Relaxed structures from a DFT study of interstitial O in SnO2 (P42/mnm)

They can include metastable forms, forms that only their symmetry keeps from distorting, and reference structures, such as a clean host or a free molecule. Many lattices were held, and may come from another functional. Learned potentials proposed many of the starting structures, and made any amorphous part.

A supercell with the defect (49 O and 24 Sn atoms), relaxed in r2SCAN:
73
Lattice="0 0 -9.602 -9.5191 0 3.2007 4.7596 9.5191 0" pbc="T T T"
O -0.894 0.959 -7.998
Sn -2.379 2.397 -8.002
O 0.922 3.822 -8.013
O -0.916 5.682 -7.994
Sn 2.366 7.123 -8.005
O 0.909 8.586 -7.996
O 3.321 8.109 -6.466
Sn -9.49 0.033 -6.392
O -3.293 1.435 -6.413
O -8.042 1.472 -6.408
O -6.216 3.326 -6.412
O -1.49 3.326 -6.404
Sn 0.016 4.745 -6.401
Sn -4.755 4.775 -6.417
O -3.286 6.212 -6.398
O 1.488 6.195 -6.419
O -1.449 8.067 -6.402
Sn 0.01 9.511 -6.392
Sn 2.475 7.193 -4.887
O -5.659 0.924 -4.793
O -0.922 0.905 -4.806
Sn -7.114 2.39 -4.806
Sn -2.388 2.352 -4.814
O 0.783 3.667 -4.827
O -3.846 3.806 -4.825
O -5.663 5.693 -4.813
O -0.889 5.691 -4.795
Sn -2.357 7.145 -4.801
O -3.804 8.607 -4.807
O 0.938 8.56 -4.796
O 1.817 5.712 -3.647
Sn -9.487 0.02 -3.215
O -8.02 1.432 -3.22
O -3.309 1.434 -3.209
O -6.235 3.337 -3.196
O -1.508 3.259 -3.199
Sn -4.725 4.742 -3.227
Sn -0.081 4.684 -3.203
O -3.269 6.196 -3.233
O -1.461 8.071 -3.177
O 3.281 8.051 -3.201
Sn 0.012 9.496 -3.181
O 0.963 6.558 -2.76
O -5.543 5.766 -1.668
O -5.692 0.934 -1.598
O -0.935 0.907 -1.598
Sn -7.149 2.372 -1.607
Sn -2.411 2.352 -1.584
O -3.849 3.811 -1.601
O 0.918 3.846 -1.62
O -1.073 5.555 -1.571
Sn -2.401 7.113 -1.597
O -3.858 8.571 -1.604
Sn 2.434 7.234 -1.516
O 0.985 8.713 -1.534
Sn -4.786 0.023 0.023
O -8.05 1.436 0.011
O -3.32 1.468 0.032
O -6.218 3.311 -0.021
O -1.442 3.277 -0.002
Sn -4.779 4.781 -0.02
Sn -0.008 4.762 -0.005
O -3.324 6.228 0.022
O 1.454 6.225 0.014
O -1.455 8.054 -0.009
Sn -4.755 9.515 0.002
O 3.339 8.096 0.061
O -5.691 0.935 1.622
Sn -7.133 2.4 1.591
O -3.856 3.846 1.583
O -5.706 5.713 1.594
Sn -2.372 7.137 1.602
O -3.847 8.584 1.607

A supercell with the defect (49 O and 24 Sn atoms), relaxed in HSE06:
73
Lattice="0 0 -9.602 -9.5191 0 3.2007 4.7596 9.5191 0" pbc="T T T"
O -0.893 0.956 -8
Sn -2.378 2.398 -8.002
O 0.92 3.825 -8.012
O -0.916 5.679 -7.994
Sn 2.365 7.121 -8.004
O 0.909 8.59 -7.994
O 3.324 8.104 -6.465
Sn -9.488 0.034 -6.392
O -3.294 1.437 -6.413
O -8.039 1.473 -6.408
O -6.219 3.323 -6.413
O -1.49 3.32 -6.404
Sn 0.016 4.745 -6.4
Sn -4.756 4.775 -6.417
O -3.286 6.215 -6.398
O 1.489 6.199 -6.422
O -1.451 8.063 -6.401
Sn 0.009 9.51 -6.392
Sn 2.48 7.196 -4.89
O -5.658 0.921 -4.795
O -0.92 0.904 -4.807
Sn -2.392 2.35 -4.815
Sn -7.114 2.391 -4.807
O 0.79 3.676 -4.827
O -3.846 3.811 -4.824
O -5.662 5.69 -4.815
O -0.893 5.683 -4.792
Sn -2.359 7.145 -4.8
O -3.806 8.61 -4.806
O 0.94 8.563 -4.795
O 1.795 5.735 -3.659
Sn -9.485 0.022 -3.215
O -8.021 1.437 -3.22
O -3.309 1.435 -3.208
O -6.234 3.331 -3.198
O -1.512 3.254 -3.201
Sn -4.725 4.742 -3.227
Sn -0.088 4.676 -3.202
O -3.268 6.2 -3.231
O -1.461 8.069 -3.179
O 3.28 8.05 -3.201
Sn 0.011 9.496 -3.181
O 0.989 6.532 -2.746
O -5.544 5.757 -1.669
O -5.693 0.931 -1.598
O -0.932 0.906 -1.599
Sn -7.148 2.373 -1.607
Sn -2.412 2.351 -1.584
O -3.849 3.812 -1.601
O 0.912 3.843 -1.621
O -1.065 5.559 -1.573
Sn -2.399 7.114 -1.597
O -3.857 8.576 -1.603
Sn 2.437 7.239 -1.511
O 0.978 8.712 -1.534
Sn -4.786 0.023 0.023
O -8.05 1.44 0.01
O -3.318 1.469 0.032
O -6.22 3.31 -0.02
O -1.447 3.277 -0.003
Sn -4.778 4.781 -0.02
Sn -0.008 4.763 -0.005
O -3.321 6.228 0.021
O 1.457 6.227 0.019
O -1.458 8.053 -0.007
Sn -4.754 9.516 0.002
O 3.336 8.096 0.061
O -5.69 0.932 1.619
Sn -7.133 2.399 1.591
O -3.858 3.849 1.585
O -5.704 5.713 1.592
Sn -2.373 7.136 1.602
O -3.848 8.588 1.607

A supercell with the defect (49 O and 24 Sn atoms), relaxed in PBEsol:
73
Lattice="0 0 -9.602 -9.5191 0 3.2007 4.7596 9.5191 0" pbc="T T T"
O -0.883 0.969 -7.998
Sn -2.377 2.4 -8.002
O 0.913 3.815 -8.012
O -0.908 5.687 -7.993
Sn 2.363 7.119 -8.005
O 0.899 8.578 -7.997
O 3.31 8.119 -6.469
Sn -9.488 0.035 -6.391
O -3.284 1.428 -6.416
O -8.033 1.468 -6.409
O -6.223 3.333 -6.412
O -1.502 3.337 -6.402
Sn 0.018 4.744 -6.4
Sn -4.753 4.776 -6.416
O -3.276 6.206 -6.397
O 1.498 6.187 -6.417
O -1.456 8.074 -6.401
Sn 0.011 9.511 -6.392
Sn 2.476 7.196 -4.887
O -5.65 0.93 -4.793
O -0.915 0.909 -4.806
Sn -7.112 2.391 -4.806
Sn -2.389 2.35 -4.815
O 0.766 3.652 -4.824
O -3.857 3.796 -4.826
O -5.654 5.7 -4.812
O -0.877 5.7 -4.795
Sn -2.355 7.146 -4.801
O -3.81 8.603 -4.807
O 0.929 8.553 -4.796
O 1.83 5.707 -3.645
Sn -9.486 0.021 -3.216
O -8.009 1.424 -3.221
O -3.303 1.427 -3.209
O -6.249 3.349 -3.194
O -1.52 3.264 -3.199
Sn -4.725 4.74 -3.227
Sn -0.084 4.682 -3.202
O -3.26 6.189 -3.235
O -1.467 8.075 -3.175
O 3.276 8.059 -3.201
Sn 0.012 9.495 -3.181
O 0.97 6.557 -2.767
O -5.527 5.779 -1.667
O -5.686 0.939 -1.599
O -0.928 0.912 -1.599
Sn -2.413 2.35 -1.584
Sn -7.151 2.371 -1.606
O -3.859 3.804 -1.6
O 0.914 3.843 -1.62
O -1.075 5.551 -1.572
Sn -2.403 7.111 -1.597
O -3.866 8.565 -1.605
Sn 2.437 7.236 -1.516
O 0.98 8.708 -1.535
Sn -4.789 0.024 0.023
O -8.041 1.429 0.012
O -3.314 1.461 0.034
O -6.222 3.313 -0.022
O -1.447 3.279 -0.004
Sn -4.781 4.783 -0.02
Sn -0.008 4.763 -0.005
O -3.318 6.223 0.024
O 1.461 6.218 0.012
O -1.462 8.057 -0.011
Sn -4.753 9.514 0.003
O 3.332 8.103 0.064
O -5.685 0.94 1.623
Sn -7.131 2.402 1.592
O -3.864 3.841 1.582
O -5.699 5.717 1.594
Sn -2.371 7.137 1.603
O -3.855 8.577 1.608

A supercell with the defect (49 O and 24 Sn atoms), relaxed in RPBE:
73
Lattice="0 0 -9.602 -9.5191 0 3.2007 4.7596 9.5191 0" pbc="T T T"
O -0.872 0.986 -7.997
Sn -2.377 2.402 -8.002
O 0.903 3.799 -8.013
O -0.896 5.702 -7.992
Sn 2.362 7.118 -8.005
O 0.887 8.561 -7.999
O 3.293 8.136 -6.468
Sn -9.488 0.035 -6.391
O -3.271 1.413 -6.417
O -8.023 1.455 -6.408
O -6.234 3.35 -6.411
O -1.517 3.357 -6.402
Sn 0.02 4.741 -6.399
Sn -4.751 4.778 -6.416
O -3.265 6.192 -6.397
O 1.509 6.168 -6.414
O -1.465 8.091 -6.401
Sn 0.014 9.512 -6.392
Sn 2.474 7.192 -4.882
O -5.639 0.946 -4.792
O -0.906 0.922 -4.805
Sn -7.11 2.392 -4.805
Sn -2.388 2.35 -4.815
O 0.748 3.63 -4.822
O -3.873 3.776 -4.827
O -5.645 5.716 -4.812
O -0.866 5.714 -4.798
Sn -2.353 7.147 -4.802
O 0.921 8.54 -4.798
O -3.819 8.588 -4.806
O 1.849 5.681 -3.634
Sn -9.488 0.02 -3.216
O -7.997 1.407 -3.221
O -3.295 1.415 -3.211
O -1.532 3.279 -3.199
O -6.267 3.372 -3.19
Sn -4.725 4.74 -3.227
Sn -0.085 4.684 -3.203
O -3.247 6.171 -3.239
O -1.475 8.087 -3.173
O 3.27 8.07 -3.202
Sn 0.013 9.494 -3.181
O 0.96 6.566 -2.783
O -5.506 5.805 -1.668
O -0.92 0.924 -1.599
O -5.676 0.954 -1.601
Sn -2.414 2.348 -1.584
Sn -7.153 2.371 -1.606
O -3.87 3.79 -1.6
O 0.908 3.832 -1.621
O -1.077 5.554 -1.571
Sn -2.406 7.109 -1.598
O -3.874 8.552 -1.606
Sn 2.437 7.235 -1.518
O 0.983 8.707 -1.533
Sn -4.791 0.026 0.023
O -8.029 1.413 0.014
O -3.306 1.448 0.036
O -6.224 3.32 -0.023
O -1.452 3.289 -0.005
Sn -4.781 4.783 -0.02
Sn -0.008 4.762 -0.005
O -3.309 6.21 0.028
O 1.467 6.206 0.007
O -1.465 8.067 -0.015
Sn -4.752 9.514 0.003
O 3.326 8.114 0.065
O -5.676 0.954 1.625
Sn -7.13 2.404 1.593
O -3.873 3.827 1.582
O -5.693 5.728 1.595
Sn -2.367 7.139 1.603
O -3.862 8.563 1.608
